Relaxed structures: Pbam Ti9Se2(010) on Fm-3m Cu(111)

4 cells of Ti9Se2(010) on 17 of Cu(111), with [001] along [2-31]; the film is strained by +3.8% and −4.1% in the plane and +0.9% along its normal. The learned potential PET-MAD placed the film on the substrate, for up to three pairs of terminations. DFT then relaxed up to 6 Å on each side of the interface, with the rest of the substrate held and the rest of the film rigid, and the same atoms of each slab alone.

The interface (102 Cu, 16 Se and 72 Ti atoms), relaxed in r2SCAN+rVV10:
190
Lattice="-1.262 6.5574 0 -13.8817 -2.1858 0 0 0 40.32" pbc="T T F"
Cu -12.619 -1.462 7.17
Cu -10.095 -1.462 7.17
Cu -13.881 0.724 7.17
Cu -11.357 0.724 7.17
Cu -8.833 0.724 7.17
Cu -6.309 0.724 7.17
Cu -3.785 0.724 7.17
Cu -1.261 0.724 7.17
Cu -12.619 2.91 7.17
Cu -10.095 2.91 7.17
Cu -7.571 2.909 7.17
Cu -5.047 2.91 7.17
Cu -2.523 2.909 7.17
Cu -8.833 5.095 7.17
Cu -6.309 5.095 7.17
Cu -3.785 5.095 7.17
Cu -1.261 5.095 7.17
Cu -13.882 -0.734 9.197
Cu -11.358 -0.734 9.197
Cu -8.834 -0.734 9.197
Cu -6.31 -0.734 9.197
Cu -12.62 1.452 9.197
Cu -10.096 1.452 9.197
Cu -7.572 1.452 9.197
Cu -5.048 1.452 9.197
Cu -2.524 1.452 9.197
Cu -13.882 3.638 9.197
Cu -11.358 3.638 9.197
Cu -8.834 3.638 9.197
Cu -6.31 3.638 9.197
Cu -3.786 3.638 9.197
Cu -1.262 3.638 9.197
Cu -5.048 5.824 9.197
Cu -2.524 5.824 9.197
Cu -13.877 -2.184 11.23
Cu -12.615 0.002 11.23
Cu -10.091 0.002 11.23
Cu -7.567 0.002 11.23
Cu -5.043 0.002 11.23
Cu -2.519 0.002 11.23
Cu -13.877 2.188 11.23
Cu -11.353 2.188 11.23
Cu -8.829 2.188 11.23
Cu -6.305 2.188 11.23
Cu -3.781 2.188 11.23
Cu -1.257 2.188 11.23
Cu -12.615 4.374 11.23
Cu -10.091 4.374 11.23
Cu -7.567 4.374 11.23
Cu -5.043 4.374 11.23
Cu -2.519 4.374 11.23
Cu -12.621 -1.452 13.296
Cu -10.092 -1.459 13.298
Cu -13.883 0.737 13.302
Cu -11.366 0.73 13.269
Cu -8.824 0.717 13.286
Cu -6.298 0.737 13.281
Cu -1.261 0.733 13.299
Cu -3.782 0.762 13.261
Cu -12.628 2.929 13.28
Cu -10.1 2.914 13.29
Cu -7.58 2.909 13.271
Cu -5.05 2.929 13.267
Cu -2.501 2.919 13.286
Cu -8.83 5.101 13.278
Cu -6.312 5.11 13.26
Cu -3.768 5.114 13.27
Cu -1.259 5.107 13.316
Cu -5.031 5.883 15.239
Cu -13.902 -0.718 15.347
Cu -11.328 -0.72 15.328
Cu -6.312 -0.723 15.315
Cu -10.085 1.425 15.302
Cu -7.549 1.44 15.328
Cu -12.612 1.485 15.314
Cu -5.022 1.495 15.335
Cu -8.843 3.641 15.329
Cu -6.337 3.654 15.281
Cu -3.75 3.653 15.275
Cu -8.817 -0.761 15.364
Cu -2.529 1.473 15.364
Cu -11.357 3.618 15.356
Cu -13.882 3.667 15.369
Cu -1.273 3.66 15.404
Cu -2.542 5.844 15.399
Cu -5.046 4.446 17.131
Cu -12.595 0.003 17.265
Cu -5.037 0.012 17.288
Cu -8.803 2.17 17.308
Cu -6.262 2.225 17.346
Cu -7.581 0.001 17.436
Cu -0.052 0.018 17.416
Cu -11.263 2.081 17.437
Cu -13.872 2.19 17.376
Cu -12.571 4.405 17.408
Cu -7.611 4.364 17.374
Cu -9.981 -0.038 17.495
Cu -1.316 2.189 17.456
Cu -3.772 2.307 17.482
Cu -10.106 4.27 17.505
Cu -2.605 0.06 17.553
Cu -2.59 4.449 17.568
Se -13.532 1.209 19.618
Ti -4.861 4.264 19.574
Se -14.132 4.48 19.643
Se -7.191 5.611 19.574
Ti -11.249 -0.066 19.651
Ti -4.184 1.016 19.651
Se -6.568 2.303 19.704
Ti -11.801 3.204 19.668
Ti -9.272 1.823 19.828
Ti -8.669 -1.251 19.87
Ti -2.341 3.076 19.886
Ti -2.878 6.179 19.907
Ti -14.01 -0.559 21.376
Ti -7.031 0.51 21.38
Ti -14.599 2.703 21.405
Ti -7.697 3.836 21.352
Ti -11.966 1.481 21.902
Ti -5.036 2.571 21.907
Ti -12.598 4.762 21.914
Ti -5.649 5.841 21.881
Ti -9.696 0.163 22.147
Ti -10.318 3.418 22.14
Ti -3.384 4.5 22.148
Ti -2.751 1.228 22.166
Ti -8.288 2.04 23.376
Ti -1.37 3.124 23.389
Ti -8.953 5.314 23.378
Ti -1.988 6.395 23.376
Ti -12.63 -0.314 23.728
Ti -5.672 0.772 23.733
Ti -13.238 2.965 23.737
Ti -6.324 4.062 23.724
Ti -10.897 1.657 24.645
Ti -3.956 2.75 24.645
Ti -11.528 4.936 24.645
Ti -4.587 6.029 24.645
Se -13.571 1.218 25.514
Se -6.631 2.311 25.514
Se -14.202 4.497 25.514
Se -7.262 5.59 25.514
Ti -8.354 0.338 25.741
Ti -1.413 1.431 25.741
Ti -8.985 3.616 25.741
Ti -2.044 4.709 25.741
Ti -11.821 -0.212 26.945
Ti -4.88 0.881 26.945
Ti -12.452 3.067 26.945
Ti -5.511 4.159 26.945
Se -10.102 1.764 27.174
Se -3.162 2.857 27.174
Se -10.733 5.043 27.174
Se -3.793 6.136 27.174
Ti -13.739 -2.16 28.04
Ti -6.798 -1.067 28.04
Ti -14.37 1.119 28.04
Ti -7.429 2.212 28.04
Ti -9.187 0.23 29.005
Ti -2.246 1.323 29.005
Ti -9.817 3.509 29.005
Ti -2.877 4.602 29.005
Ti -11.78 1.485 29.263
Ti -4.839 2.578 29.263
Ti -12.411 4.763 29.263
Ti -5.47 5.856 29.263
Ti -13.402 -0.438 30.268
Ti -6.461 0.655 30.268
Ti -14.033 2.841 30.268
Ti -7.092 3.934 30.268
Ti -8.775 1.979 31.087
Ti -1.834 3.071 31.087
Ti -9.406 5.257 31.087
Ti -2.465 6.35 31.087
Ti -10.755 -0.054 31.372
Ti -3.815 1.039 31.372
Ti -11.386 3.225 31.372
Ti -4.446 4.317 31.372
Ti -13.217 1.282 32.399
Ti -6.276 2.375 32.399
Ti -13.848 4.561 32.399
Ti -6.907 5.654 32.399
Ti -8.147 0.393 33.16
Ti -1.206 1.486 33.16
Se -10.471 1.683 33.226
Se -3.53 2.776 33.226
Ti -8.778 3.672 33.16
Ti -1.837 4.765 33.16
Se -11.102 4.961 33.226
Se -4.161 6.054 33.226

The strained slab of Pbam Ti9Se2(010) alone (16 Se and 72 Ti atoms), relaxed in r2SCAN+rVV10:
88
Lattice="-1.262 6.5574 0 -13.8817 -2.1858 0 0 0 26.88" pbc="T T F"
Se -13.782 1.158 6.511
Se -6.846 2.27 6.504
Se -14.417 4.456 6.503
Se -7.472 5.529 6.512
Ti -4.559 0.961 6.618
Ti -12.131 3.147 6.613
Ti -11.464 -0.128 6.774
Ti -5.155 4.243 6.772
Ti -2.069 -0.238 7.378
Ti -9.642 1.951 7.376
Ti -2.663 2.83 7.408
Ti -10.234 5.013 7.408
Ti -14.106 -0.574 8.413
Ti -7.184 0.521 8.376
Ti -14.755 2.708 8.375
Ti -7.796 3.797 8.414
Ti -4.509 -0.69 8.74
Ti -12.082 1.499 8.739
Ti -5.136 2.527 8.748
Ti -12.708 4.71 8.747
Ti -9.778 0.133 9.46
Ti -3.465 4.504 9.461
Ti -2.807 1.219 9.591
Ti -10.378 3.404 9.593
Ti -8.194 2.013 10.498
Ti -1.27 3.173 10.488
Ti -8.843 5.361 10.489
Ti -1.885 6.387 10.498
Ti -12.556 -0.298 10.782
Ti -5.602 0.792 10.784
Ti -13.173 2.978 10.785
Ti -6.248 4.074 10.783
Ti -10.813 1.674 11.762
Ti -3.872 2.767 11.762
Ti -11.444 4.953 11.762
Ti -4.503 6.046 11.762
Se -13.488 1.235 12.631
Se -6.547 2.328 12.631
Se -14.119 4.514 12.631
Se -7.178 5.607 12.631
Ti -8.27 0.355 12.858
Ti -1.329 1.448 12.858
Ti -8.901 3.633 12.858
Ti -1.96 4.726 12.858
Ti -11.737 -0.195 14.063
Ti -4.796 0.898 14.063
Ti -12.368 3.084 14.063
Ti -5.427 4.176 14.063
Se -10.019 1.781 14.292
Se -3.078 2.874 14.292
Se -10.65 5.06 14.292
Se -3.709 6.153 14.292
Ti -13.655 -2.143 15.157
Ti -6.714 -1.05 15.157
Ti -14.286 1.136 15.157
Ti -7.345 2.229 15.157
Ti -9.103 0.248 16.122
Ti -2.162 1.34 16.122
Ti -9.734 3.526 16.122
Ti -2.793 4.619 16.122
Ti -11.696 1.502 16.381
Ti -4.755 2.595 16.381
Ti -12.327 4.781 16.381
Ti -5.386 5.873 16.381
Ti -13.318 -0.42 17.385
Ti -6.378 0.672 17.385
Ti -13.949 2.858 17.385
Ti -7.008 3.951 17.385
Ti -8.691 1.996 18.204
Ti -1.75 3.089 18.204
Ti -9.322 5.274 18.204
Ti -2.381 6.367 18.204
Ti -10.672 -0.037 18.489
Ti -3.731 1.056 18.489
Ti -11.303 3.242 18.489
Ti -4.362 4.335 18.489
Ti -13.133 1.299 19.517
Ti -6.192 2.392 19.517
Ti -13.764 4.578 19.517
Ti -6.823 5.671 19.517
Ti -8.063 0.41 20.277
Ti -1.122 1.503 20.277
Se -10.387 1.7 20.343
Se -3.446 2.793 20.343
Ti -8.694 3.689 20.277
Ti -1.753 4.782 20.277
Se -11.018 4.978 20.343
Se -4.077 6.071 20.343
